Relaxed surfaces of In3Rh7Sn6 (P-31m)

Miller indices refer to the conventional cell with roughly a = 7.9 Å, c = 5.5 Å. A slab's termination, or an adsorbate's site, needn't be the most stable one. Unless it was free, the lattice is the bulk crystal's, which may come from another functional.

A (10-10) slab (6 In, 14 Rh and 12 Sn atoms), relaxed in r2SCAN:
32
Lattice="5.4817 0 0 0 7.8802 0 0 0 25.812" pbc="T T F"
Sn 3.673 1.247 7.051
In 0 3.94 7.132
Sn 1.809 6.633 7.051
Rh 0.897 1.344 7.389
Rh 4.585 6.536 7.389
In 0 0 9.504
Rh 2.741 0 9.528
Sn 1.846 2.677 9.451
Sn 3.636 5.203 9.451
Rh 4.536 2.596 9.555
Rh 0.945 5.284 9.555
Rh 0.929 1.281 11.754
Sn 3.637 1.351 11.816
In 0 3.94 11.759
Sn 1.844 6.53 11.816
Rh 4.552 6.599 11.754
Sn 1.844 2.59 13.996
Sn 3.637 5.291 13.996
In 0 0 14.053
Rh 4.552 2.659 14.058
Rh 0.929 5.221 14.058
Rh 0.945 1.344 16.257
In 0 3.94 16.308
Rh 2.741 3.94 16.284
Rh 4.536 6.536 16.257
Sn 3.636 1.263 16.361
Sn 1.846 6.617 16.361
Rh 4.585 2.596 18.423
Rh 0.897 5.284 18.423
In 0 0 18.68
Sn 1.809 2.693 18.761
Sn 3.673 5.187 18.761

A (10-10) slab with H added as an adsorbate (1 H, 12 In, 28 Rh and 24 Sn atoms), relaxed in r2SCAN with the first 32 atoms held:
65
Lattice="5.4817 7.8802 0 -5.4817 7.8802 0 0 0 25.812" pbc="T T F"
Sn -3.673 6.633 5.801
Sn 1.809 6.633 5.801
Sn -1.809 9.127 5.801
Sn 3.673 9.127 5.801
In 0 3.94 5.882
In 0 11.82 5.882
Rh 0.897 1.344 6.139
Rh -0.897 6.536 6.139
Rh 0.897 9.224 6.139
Rh -0.897 14.417 6.139
Sn 1.846 2.677 8.201
Sn -1.846 5.203 8.201
Sn 1.846 10.557 8.201
Sn -1.846 13.083 8.201
In 0 0 8.254
Rh -0.945 2.596 8.305
Rh 0.945 5.284 8.305
Rh -2.741 7.88 8.278
In 0 7.88 8.254
Rh 2.741 7.88 8.278
Rh -0.945 10.476 8.305
Rh 0.945 13.165 8.305
In 0 3.94 10.509
Rh -0.929 6.599 10.504
Rh 4.552 6.599 10.504
Rh -4.552 9.161 10.504
Rh 0.929 9.161 10.504
In 0 11.82 10.509
Sn -3.637 6.53 10.566
Sn 1.844 6.53 10.566
Sn -1.844 9.231 10.566
Sn 3.637 9.231 10.566
Sn -1.84 5.29 12.743
Sn -3.641 10.476 12.745
Sn 1.843 10.475 12.744
In 0.001 0.001 12.809
Rh -0.935 2.662 12.82
Rh 0.93 5.225 12.816
Sn 3.643 5.287 12.754
In 0.004 7.881 12.802
Rh -0.929 10.537 12.81
Rh 0.932 13.098 12.813
Rh 0.943 1.362 15.021
Rh -0.948 6.546 15.014
Rh 0.954 9.227 15.009
Rh 2.711 11.853 15.046
Rh -0.908 14.383 15.045
In -0.007 3.947 15.065
Rh 2.735 3.943 15.053
Sn -3.631 6.641 15.098
Sn 1.852 6.621 15.107
Sn 3.642 9.143 15.103
Sn -1.843 9.152 15.106
In -0.005 11.806 15.073
Rh -0.902 2.594 17.185
Rh 0.893 5.297 17.184
Rh -0.904 10.466 17.183
Rh 0.926 13.168 17.276
In -0.004 0.005 17.432
In -0.008 7.883 17.434
Sn 1.815 2.692 17.522
Sn -1.805 5.175 17.474
Sn 1.819 10.545 17.512
Sn -1.823 13.091 17.486
H 1.055 13.144 18.851

A (10-10) slab with H added as an adsorbate (1 H, 12 In, 28 Rh and 24 Sn atoms), relaxed in r2SCAN with the first 32 atoms held:
65
Lattice="5.4817 7.8802 0 -5.4817 7.8802 0 0 0 25.812" pbc="T T F"
Sn -3.673 6.633 5.801
Sn 1.809 6.633 5.801
Sn -1.809 9.127 5.801
Sn 3.673 9.127 5.801
In 0 3.94 5.882
In 0 11.82 5.882
Rh 0.897 1.344 6.139
Rh -0.897 6.536 6.139
Rh 0.897 9.224 6.139
Rh -0.897 14.417 6.139
Sn 1.846 2.677 8.201
Sn -1.846 5.203 8.201
Sn 1.846 10.557 8.201
Sn -1.846 13.083 8.201
In 0 0 8.254
Rh -0.945 2.596 8.305
Rh 0.945 5.284 8.305
Rh -2.741 7.88 8.278
In 0 7.88 8.254
Rh 2.741 7.88 8.278
Rh -0.945 10.476 8.305
Rh 0.945 13.165 8.305
In 0 3.94 10.509
Rh -0.929 6.599 10.504
Rh 4.552 6.599 10.504
Rh -4.552 9.161 10.504
Rh 0.929 9.161 10.504
In 0 11.82 10.509
Sn -3.637 6.53 10.566
Sn 1.844 6.53 10.566
Sn -1.844 9.231 10.566
Sn 3.637 9.231 10.566
Sn -1.846 5.287 12.743
Sn -3.636 10.474 12.743
Rh -0.927 2.654 12.806
Rh 0.927 5.227 12.806
Sn 3.635 5.292 12.753
In 0.02 7.879 12.81
In 5.462 7.882 12.81
Rh -0.921 10.538 12.811
Sn 1.846 10.468 12.753
Rh 0.921 13.102 12.811
In 0 3.94 15.041
Rh -0.952 6.519 15.019
Rh 4.525 6.531 15.027
Rh -4.53 9.242 15.019
Rh 0.957 9.229 15.027
Rh -2.733 3.943 15.056
Rh 2.733 3.937 15.056
Sn -3.667 6.627 15.086
Sn 1.841 6.602 15.136
Sn -1.814 9.134 15.086
Sn 3.641 9.159 15.136
In 0 11.82 15.062
Rh -0.805 2.668 17.23
Rh 0.805 5.212 17.23
Rh -0.841 10.462 17.183
Rh 0.841 13.179 17.183
In 0.061 7.877 17.435
In 5.421 7.883 17.435
Sn -1.902 5.328 17.454
Sn -3.58 10.433 17.454
Sn 1.853 10.614 17.544
Sn -1.853 13.027 17.544
H 0 3.94 18.256

A (10-10) slab with S added as an adsorbate (12 In, 28 Rh, 1 S and 24 Sn atoms), relaxed in r2SCAN with the first 32 atoms held:
65
Lattice="5.4817 7.8802 0 -5.4817 7.8802 0 0 0 25.812" pbc="T T F"
Sn -3.673 6.633 5.801
Sn 1.809 6.633 5.801
Sn -1.809 9.127 5.801
Sn 3.673 9.127 5.801
In 0 3.94 5.882
In 0 11.82 5.882
Rh 0.897 1.344 6.139
Rh -0.897 6.536 6.139
Rh 0.897 9.224 6.139
Rh -0.897 14.417 6.139
Sn 1.846 2.677 8.201
Sn -1.846 5.203 8.201
Sn 1.846 10.557 8.201
Sn -1.846 13.083 8.201
In 0 0 8.254
Rh -0.945 2.596 8.305
Rh 0.945 5.284 8.305
Rh -2.741 7.88 8.278
In 0 7.88 8.254
Rh 2.741 7.88 8.278
Rh -0.945 10.476 8.305
Rh 0.945 13.165 8.305
In 0 3.94 10.509
Rh -0.929 6.599 10.504
Rh 4.552 6.599 10.504
Rh -4.552 9.161 10.504
Rh 0.929 9.161 10.504
In 0 11.82 10.509
Sn -3.637 6.53 10.566
Sn 1.844 6.53 10.566
Sn -1.844 9.231 10.566
Sn 3.637 9.231 10.566
Sn 3.641 5.285 12.735
Rh -0.918 2.657 12.808
Rh 0.923 5.223 12.81
Sn -1.841 5.291 12.763
In -0.011 7.886 12.815
Sn -3.635 10.458 12.754
Rh -0.923 10.543 12.812
Sn 1.855 10.485 12.754
Rh 0.948 13.096 12.822
In 0.001 15.755 12.803
In 0.026 3.919 15.046
Rh -0.942 6.506 15.047
Rh 4.515 6.539 14.985
Rh -4.554 9.198 15.046
Rh 0.953 9.258 15.02
Rh -2.735 11.8 15.021
Rh -2.724 4.002 15.149
Sn -3.665 6.599 15.144
Sn 1.848 6.641 15.051
Sn -1.846 9.121 15.126
Sn 3.624 9.162 15.084
In -0.001 11.828 15.058
Rh 0.996 5.318 17.13
Rh -0.913 2.6 17.187
Rh -0.911 10.49 17.166
Rh 0.691 13.21 17.247
In 0.062 7.916 17.434
Sn 1.815 2.658 17.488
Sn -1.578 5.175 17.531
In 5.384 7.911 17.451
Sn 1.786 10.654 17.547
Sn -1.877 13.058 17.549
S -3.263 6.369 18.76

A (10-10) slab with S added as an adsorbate (12 In, 28 Rh, 1 S and 24 Sn atoms), relaxed in r2SCAN with the first 32 atoms held:
65
Lattice="5.4817 7.8802 0 -5.4817 7.8802 0 0 0 25.812" pbc="T T F"
Sn -3.673 6.633 5.801
Sn 1.809 6.633 5.801
Sn -1.809 9.127 5.801
Sn 3.673 9.127 5.801
In 0 3.94 5.882
In 0 11.82 5.882
Rh 0.897 1.344 6.139
Rh -0.897 6.536 6.139
Rh 0.897 9.224 6.139
Rh -0.897 14.417 6.139
Sn 1.846 2.677 8.201
Sn -1.846 5.203 8.201
Sn 1.846 10.557 8.201
Sn -1.846 13.083 8.201
In 0 0 8.254
Rh -0.945 2.596 8.305
Rh 0.945 5.284 8.305
Rh -2.741 7.88 8.278
In 0 7.88 8.254
Rh 2.741 7.88 8.278
Rh -0.945 10.476 8.305
Rh 0.945 13.165 8.305
In 0 3.94 10.509
Rh -0.929 6.599 10.504
Rh 4.552 6.599 10.504
Rh -4.552 9.161 10.504
Rh 0.929 9.161 10.504
In 0 11.82 10.509
Sn -3.637 6.53 10.566
Sn 1.844 6.53 10.566
Sn -1.844 9.231 10.566
Sn 3.637 9.231 10.566
Sn 3.636 5.304 12.746
Sn -3.647 10.484 12.747
Sn 1.837 10.458 12.742
Rh -0.912 2.65 12.811
Rh 0.915 5.238 12.839
Sn -1.835 5.282 12.763
In -5.474 7.885 12.797
In -0.002 7.877 12.818
Rh -0.945 10.539 12.834
Rh 0.934 13.112 12.791
Rh 2.732 3.981 15.045
Rh 4.548 6.556 15.002
Rh -4.54 9.23 15.027
In 0.015 11.84 15.025
Rh 2.733 11.761 14.986
In -0.006 3.933 15.077
Rh -0.939 6.548 15.132
Sn -3.631 6.627 15.087
Sn 1.854 6.631 15.114
Sn 3.637 9.136 15.105
Sn -1.858 9.171 15.077
Rh 0.937 9.203 15.057
Rh -0.887 10.561 17.141
Rh -0.92 2.563 17.177
Rh 1.076 5.186 17.19
Rh 0.935 13.145 17.153
In -5.472 7.87 17.441
In -0.129 8.044 17.437
Sn -1.812 5.188 17.476
Sn -3.633 10.505 17.486
Sn -1.733 13.09 17.501
Sn 1.835 10.58 17.558
S 0.006 6.202 19.065

A (10-10) slab with S added as an adsorbate (12 In, 28 Rh, 1 S and 24 Sn atoms), relaxed in r2SCAN with the first 32 atoms held:
65
Lattice="5.4817 7.8802 0 -5.4817 7.8802 0 0 0 25.812" pbc="T T F"
Sn -3.673 6.633 5.801
Sn 1.809 6.633 5.801
Sn -1.809 9.127 5.801
Sn 3.673 9.127 5.801
In 0 3.94 5.882
In 0 11.82 5.882
Rh 0.897 1.344 6.139
Rh -0.897 6.536 6.139
Rh 0.897 9.224 6.139
Rh -0.897 14.417 6.139
Sn 1.846 2.677 8.201
Sn -1.846 5.203 8.201
Sn 1.846 10.557 8.201
Sn -1.846 13.083 8.201
In 0 0 8.254
Rh -0.945 2.596 8.305
Rh 0.945 5.284 8.305
Rh -2.741 7.88 8.278
In 0 7.88 8.254
Rh 2.741 7.88 8.278
Rh -0.945 10.476 8.305
Rh 0.945 13.165 8.305
In 0 3.94 10.509
Rh -0.929 6.599 10.504
Rh 4.552 6.599 10.504
Rh -4.552 9.161 10.504
Rh 0.929 9.161 10.504
In 0 11.82 10.509
Sn -3.637 6.53 10.566
Sn 1.844 6.53 10.566
Sn -1.844 9.231 10.566
Sn 3.637 9.231 10.566
Sn -3.642 10.474 12.725
Sn 1.856 10.472 12.746
Rh -0.925 2.668 12.818
Rh 0.917 5.214 12.808
Sn -1.843 5.303 12.764
Sn 3.632 5.31 12.757
In 0.041 7.863 12.809
In 5.446 7.895 12.824
Rh -0.89 10.518 12.769
Rh 0.917 13.12 12.81
Rh -2.711 11.811 14.95
Sn -1.812 9.139 15.006
Rh 0.96 9.243 15.012
Rh -4.505 9.26 15.02
In -0.007 11.84 15.033
Rh 2.72 11.823 15.021
In 0.035 3.94 15.094
Rh -0.97 6.519 15.054
Sn -3.701 6.632 15.09
Rh 4.459 6.563 15.065
Sn 3.634 9.173 15.137
Sn 1.798 6.601 15.163
Rh -0.899 10.459 17.135
Rh -1.064 2.831 17.227
Rh 0.751 13.198 17.188
Rh 0.699 5.31 17.311
Sn 3.493 5.07 17.445
In 0.01 7.914 17.443
In 5.347 7.902 17.435
Sn -2.027 5.405 17.457
Sn 1.757 10.663 17.517
Sn -3.44 9.893 17.664
S 0.468 3.573 18.877
